Relaxed structures: Sn3O4

In Sn3O4, one Sn atom in 12 (6-fold site) was replaced by Ti, Se or Pt. All runs used one cell of 28 atoms, in which the atoms and the lattice relaxed.

Sn3O4 (P21/c), relaxed in BEEF-vdW (VASP):
{"group": "P2_1/c", "cell": {"a": 8.659, "b": 5.006, "c": 5.889, "beta": 95.15}, "sites": [["O", "4e", 0.0915, 0.1968, 0.7258], ["O", "4e", 0.2221, 0.6725, 0.5071], ["Sn", "2a", 0, 0, 0], ["Sn", "4e", 0.3094, 0.5009, 0.2082]]}

Sn3O4 (P21/c), relaxed in r2SCAN+rVV10+SOC (our DFT code):
{"group": "P2_1/c", "cell": {"a": 8.14, "b": 4.842, "c": 5.75, "beta": 94.84}, "sites": [["O", "4e", 0.0966, 0.1975, 0.7245], ["O", "4e", 0.2313, 0.6804, 0.5026], ["Sn", "2a", 0, 0, 0], ["Sn", "4e", 0.3264, 0.0017, 0.7091]]}

Ti substituting for Sn (6-fold site) in Sn3O4 (P21/c), 1 in 12, relaxed in r2SCAN+rVV10 (our DFT code):
28
Lattice="-0.4653 4.8161 5.6781 -0.4828 -4.8408 5.6976 8.1132 0.0145 -0.0136" pbc="T T T"
Ti 0 0 0
O 7.307 -0.929 1.506
Sn 5.402 -0.023 1.62
Sn -0.241 -2.42 2.849
O 6.008 1.554 2.808
Sn -0.233 2.408 2.839
O 1.667 -1.601 2.903
Sn 2.334 -0.014 4.042
O 0.461 0.951 4.126
O 6.933 -1.408 4.362
O 7.004 3.405 4.422
Sn 5.094 -2.414 4.519
Sn 5.12 2.475 4.49
O 5.852 -3.98 5.635
O 1.397 -0.911 5.7
Sn -0.474 -0.012 5.688
O 5.768 0.901 5.662
O 1.313 3.969 5.727
Sn 2.071 2.404 6.843
O 0.161 -3.415 6.94
Sn 2.045 -2.485 6.872
O 0.232 1.398 7
O 6.704 -0.961 7.236
Sn 4.831 0.003 7.32
O 5.498 1.591 8.46
O 1.158 -1.564 8.554
Sn 1.763 0.013 9.742
O -0.142 0.919 9.856

Ti substituting for Sn (6-fold site) in Sn3O4 (P21/c), 1 in 12, relaxed in rVV10 (our DFT code):
28
Lattice="-0.4885 4.9338 5.7887 -0.4995 -4.9589 5.809 8.2659 0.0091 -0.0295" pbc="T T T"
Ti 0 0 0
O 7.469 -0.955 1.513
Sn 5.526 -0.035 1.664
O 6.102 1.619 2.839
Sn -0.25 -2.479 2.904
Sn -0.244 2.467 2.894
O 1.713 -1.682 2.973
Sn 2.36 -0.018 4.096
O 0.459 0.975 4.207
O 7.06 -1.442 4.425
O 7.141 3.484 4.5
Sn 5.199 -2.485 4.623
Sn 5.226 2.535 4.59
O 5.959 -4.12 5.72
O 5.85 0.884 5.747
O 1.427 -0.9 5.821
Sn -0.494 -0.013 5.799
O 1.319 4.104 5.848
Sn 2.079 2.469 6.945
Sn 2.052 -2.551 6.978
O 0.137 -3.5 7.068
O 0.218 1.426 7.143
O 6.819 -0.991 7.361
Sn 4.918 0.002 7.472
O 5.565 1.666 8.595
O 1.176 -1.635 8.729
Sn 1.752 0.019 9.904
O -0.191 0.939 10.055

Ti substituting for Sn (6-fold site) in Sn3O4 (P21/c), 1 in 12, relaxed in BEEF-vdW (VASP):
28
Lattice="-0.5105 4.9758 5.8032 -0.5203 -4.9979 5.821 8.6209 0.0075 -0.0305" pbc="T T T"
Ti 0 0 0
O 7.815 -0.959 1.511
Sn 5.885 -0.021 1.646
O 6.453 1.639 2.828
Sn -0.26 -2.499 2.911
Sn -0.255 2.488 2.902
O 1.686 -1.693 2.994
Sn 2.33 -0.028 4.128
O 0.438 0.977 4.222
O 7.404 -1.466 4.434
O 7.477 3.507 4.5
Sn 5.549 -2.519 4.607
Sn 5.573 2.543 4.581
O 6.302 -4.155 5.716
O 6.196 0.886 5.74
Sn -0.515 -0.011 5.812
O 1.394 -0.9 5.853
O 1.288 4.141 5.877
Sn 2.017 -2.558 7.012
Sn 2.041 2.505 6.986
O 0.113 -3.521 7.093
O 0.186 1.451 7.16
O 7.152 -0.991 7.372
Sn 5.26 0.013 7.465
O 5.904 1.678 8.599
O 1.137 -1.654 8.766
Sn 1.705 0.007 9.947
O -0.225 0.944 10.083

Ti substituting for Sn (6-fold site) in Sn3O4 (P21/c), 1 in 12, relaxed in r2SCAN+rVV10+SOC (our DFT code):
28
Lattice="-0.4686 4.8149 5.6759 -0.4809 -4.8399 5.6962 8.1113 0.0101 -0.0147" pbc="T T T"
Ti 0 0 0
O 7.305 -0.932 1.505
Sn 5.401 -0.028 1.617
Sn -0.24 -2.42 2.848
O 6.005 1.549 2.805
Sn -0.234 2.407 2.838
O 1.666 -1.599 2.902
Sn 2.334 -0.013 4.042
O 0.46 0.949 4.124
O 6.932 -1.414 4.361
O 7 3.398 4.42
Sn 5.093 -2.419 4.516
Sn 5.116 2.468 4.486
O 5.852 -3.984 5.632
O 1.397 -0.91 5.7
Sn -0.475 -0.013 5.686
O 5.765 0.895 5.658
O 1.31 3.969 5.725
Sn 2.069 2.404 6.842
O 0.162 -3.413 6.937
Sn 2.046 -2.483 6.871
O 0.23 1.399 6.997
O 6.702 -0.964 7.234
Sn 4.828 -0.002 7.315
O 5.495 1.584 8.455
O 1.157 -1.564 8.552
Sn 1.761 0.013 9.74
O -0.143 0.917 9.852

Se substituting for Sn (6-fold site) in Sn3O4 (P21/c), 1 in 12, relaxed in r2SCAN+rVV10 (our DFT code):
28
Lattice="-0.4782 4.8302 5.7144 -0.4902 -4.8431 5.7245 8.1324 0.01 -0.0263" pbc="T T T"
Se 0 0 0
O 7.224 -0.937 1.552
Sn 5.342 0.005 1.638
O 6.007 1.564 2.825
Sn -0.245 -2.422 2.862
O 1.645 -1.567 2.891
Sn -0.239 2.415 2.857
Sn 2.315 0.007 4.051
O 0.436 0.956 4.146
O 6.967 -1.444 4.4
O 6.977 3.397 4.412
Sn 5.095 -2.396 4.5
Sn 5.096 2.447 4.515
O 5.774 -3.951 5.682
O 1.398 -0.881 5.73
Sn -0.484 -0.006 5.719
O 5.766 0.878 5.682
O 1.39 3.948 5.73
Sn 2.068 -2.45 6.897
Sn 2.069 2.393 6.913
O 0.187 -3.4 7
O 0.197 1.441 7.013
O 6.728 -0.959 7.267
Sn 4.849 -0.01 7.361
O 5.519 1.564 8.522
O 1.157 -1.566 8.588
Sn 1.822 -0.007 9.775
O -0.06 0.934 9.861

Se substituting for Sn (6-fold site) in Sn3O4 (P21/c), 1 in 12, relaxed in rVV10 (our DFT code):
28
Lattice="-0.4973 4.9518 5.8311 -0.5146 -4.966 5.8418 8.2961 0.0146 -0.0439" pbc="T T T"
Se 0 0 0
O 7.383 -0.954 1.569
Sn 5.468 0.008 1.682
Sn -0.257 -2.483 2.921
O 6.109 1.647 2.854
Sn -0.249 2.476 2.916
O 1.688 -1.65 2.964
Sn 2.335 0.003 4.107
O 0.428 0.978 4.228
O 7.105 -1.475 4.473
O 7.12 3.487 4.489
Sn 5.204 -2.454 4.604
Sn 5.209 2.513 4.618
O 5.866 -4.087 5.768
Sn -0.506 -0.007 5.836
O 5.859 0.869 5.771
O 1.426 -0.869 5.858
O 1.418 4.087 5.861
Sn 2.075 -2.513 7.011
Sn 2.08 2.455 7.025
O 0.164 -3.486 7.14
O 0.179 1.475 7.156
O 6.857 -0.978 7.401
Sn 4.949 -0.003 7.522
O 5.596 1.65 8.665
O 1.175 -1.646 8.775
Sn 1.816 -0.008 9.947
O -0.099 0.954 10.06

Se substituting for Sn (6-fold site) in Sn3O4 (P21/c), 1 in 12, relaxed in BEEF-vdW (VASP):
28
Lattice="-0.5192 4.9943 5.8419 -0.5345 -5.0088 5.853 8.6539 0.0125 -0.0434" pbc="T T T"
Se 0 0 0
O 7.737 -0.964 1.562
Sn 5.835 0.019 1.661
O 6.47 1.659 2.846
Sn -0.267 -2.504 2.926
Sn -0.26 2.497 2.921
O 1.663 -1.665 2.985
Sn 2.308 -0.01 4.137
O 0.412 0.984 4.245
O 7.448 -1.492 4.474
O 7.462 3.511 4.49
Sn 5.56 -2.491 4.593
Sn 5.562 2.521 4.607
O 6.221 -4.126 5.762
Sn -0.527 -0.007 5.847
O 6.209 0.872 5.766
O 1.392 -0.874 5.885
O 1.379 4.124 5.889
Sn 2.038 -2.523 7.044
Sn 2.041 2.489 7.059
O 0.138 -3.513 7.162
O 0.152 1.49 7.178
O 7.188 -0.986 7.407
Sn 5.292 0.008 7.515
O 5.937 1.663 8.666
O 1.13 -1.661 8.806
Sn 1.765 -0.021 9.99
O -0.137 0.962 10.09

Se substituting for Sn (6-fold site) in Sn3O4 (P21/c), 1 in 12, relaxed in r2SCAN+rVV10+SOC (our DFT code):
28
Lattice="-0.477 4.8286 5.7142 -0.4905 -4.8415 5.7241 8.1297 0.0114 -0.0259" pbc="T T T"
Se 0 0 0
O 7.221 -0.934 1.552
Sn 5.339 0.006 1.637
O 6.005 1.564 2.825
Sn -0.245 -2.421 2.862
O 1.644 -1.565 2.89
Sn -0.239 2.414 2.857
Sn 2.316 0.006 4.052
O 0.437 0.955 4.145
O 6.965 -1.442 4.401
O 6.974 3.396 4.412
Sn 5.092 -2.393 4.499
Sn 5.094 2.447 4.514
O 5.771 -3.946 5.683
O 1.397 -0.882 5.73
Sn -0.484 -0.006 5.719
O 5.765 0.88 5.682
O 1.391 3.945 5.73
Sn 2.068 -2.449 6.898
Sn 2.07 2.392 6.914
O 0.188 -3.398 7
O 0.198 1.441 7.012
O 6.725 -0.957 7.267
Sn 4.846 -0.008 7.36
O 5.518 1.564 8.522
O 1.157 -1.565 8.587
Sn 1.823 -0.008 9.775
O -0.058 0.933 9.86

Pt substituting for Sn (6-fold site) in Sn3O4 (P21/c), 1 in 12, relaxed in r2SCAN+rVV10 (our DFT code):
28
Lattice="-0.4886 4.8116 5.6783 -0.5164 -4.8312 5.6927 8.1516 0.0234 -0.0509" pbc="T T T"
Pt 0 0 0
O 7.24 -0.922 1.487
Sn 5.367 0.016 1.629
Sn -0.258 -2.416 2.846
O 6.017 1.597 2.801
Sn -0.244 2.406 2.839
O 1.633 -1.569 2.881
Sn 2.31 0.007 4.036
O 0.432 0.957 4.131
O 6.954 -1.411 4.33
O 6.991 3.423 4.366
Sn 5.108 -2.403 4.469
Sn 5.114 2.492 4.49
O 5.798 -3.96 5.636
O 5.772 0.897 5.626
O 1.374 -0.893 5.694
Sn -0.502 -0.01 5.685
O 1.348 3.964 5.684
Sn 2.033 -2.488 6.83
Sn 2.039 2.407 6.851
O 0.155 -3.419 6.954
O 0.193 1.414 6.99
O 6.715 -0.953 7.189
Sn 4.837 -0.004 7.284
O 5.513 1.573 8.439
O 1.13 -1.594 8.519
Sn 1.779 -0.012 9.691
O -0.093 0.926 9.833

Pt substituting for Sn (6-fold site) in Sn3O4 (P21/c), 1 in 12, relaxed in rVV10 (our DFT code):
28
Lattice="-0.5077 4.9338 5.794 -0.5409 -4.9549 5.809 8.3054 0.0281 -0.0697" pbc="T T T"
Pt 0 0 0
O 7.378 -0.948 1.492
Sn 5.48 0.023 1.675
O 6.108 1.681 2.834
Sn -0.27 -2.477 2.904
Sn -0.254 2.467 2.897
O 1.673 -1.647 2.95
Sn 2.329 0.006 4.088
O 0.424 0.986 4.219
O 7.08 -1.436 4.395
O 7.119 3.526 4.433
Sn 5.207 -2.462 4.572
Sn 5.216 2.562 4.597
O 5.879 -4.091 5.724
O 5.856 0.89 5.716
O 1.401 -0.883 5.817
Sn -0.524 -0.011 5.801
O 1.378 4.098 5.809
Sn 2.041 -2.555 6.936
Sn 2.049 2.469 6.962
O 0.138 -3.519 7.1
O 0.177 1.443 7.138
O 6.833 -0.979 7.314
Sn 4.928 0.001 7.445
O 5.584 1.654 8.583
O 1.149 -1.674 8.699
Sn 1.777 -0.016 9.858
O -0.121 0.955 10.041

Pt substituting for Sn (6-fold site) in Sn3O4 (P21/c), 1 in 12, relaxed in BEEF-vdW (VASP):
28
Lattice="-0.5304 4.9727 5.8019 -0.5549 -4.9977 5.821 8.655 0.0199 -0.0652" pbc="T T T"
Pt 0 0 0
O 7.723 -0.955 1.501
Sn 5.838 0.03 1.656
O 6.459 1.692 2.828
Sn -0.277 -2.499 2.911
Sn -0.265 2.486 2.901
O 1.652 -1.664 2.974
Sn 2.303 -0.006 4.118
O 0.406 0.983 4.227
O 7.422 -1.47 4.409
O 7.46 3.535 4.447
Sn 5.557 -2.506 4.562
Sn 5.563 2.562 4.593
O 6.221 -4.135 5.721
O 6.197 0.879 5.711
O 1.373 -0.884 5.847
Sn -0.543 -0.012 5.811
O 1.349 4.13 5.836
Sn 2.007 -2.567 6.964
Sn 2.013 2.501 6.995
O 0.11 -3.54 7.111
O 0.147 1.465 7.149
O 7.164 -0.988 7.331
Sn 5.267 0.001 7.44
O 5.917 1.659 8.584
O 1.111 -1.697 8.73
Sn 1.732 -0.035 9.902
O -0.154 0.95 10.057

Pt substituting for Sn (6-fold site) in Sn3O4 (P21/c), 1 in 12, relaxed in r2SCAN+rVV10+SOC (our DFT code):
28
Lattice="-0.4891 4.8113 5.6787 -0.5144 -4.8309 5.6932 8.1466 0.0213 -0.0504" pbc="T T T"
Pt 0 0 0
O 7.236 -0.923 1.49
Sn 5.362 0.013 1.628
Sn -0.257 -2.415 2.847
O 6.012 1.594 2.8
Sn -0.245 2.406 2.839
O 1.634 -1.567 2.881
Sn 2.31 0.007 4.037
O 0.432 0.955 4.13
O 6.951 -1.416 4.333
O 6.986 3.418 4.368
Sn 5.103 -2.406 4.469
Sn 5.108 2.487 4.489
O 5.794 -3.962 5.636
O 5.768 0.894 5.626
O 1.375 -0.893 5.695
Sn -0.502 -0.01 5.686
O 1.349 3.963 5.685
Sn 2.035 -2.485 6.833
Sn 2.04 2.407 6.852
O 0.157 -3.416 6.953
O 0.192 1.417 6.988
O 6.711 -0.953 7.192
Sn 4.833 -0.006 7.285
O 5.509 1.569 8.44
O 1.131 -1.592 8.521
Sn 1.781 -0.012 9.693
O -0.093 0.924 9.832
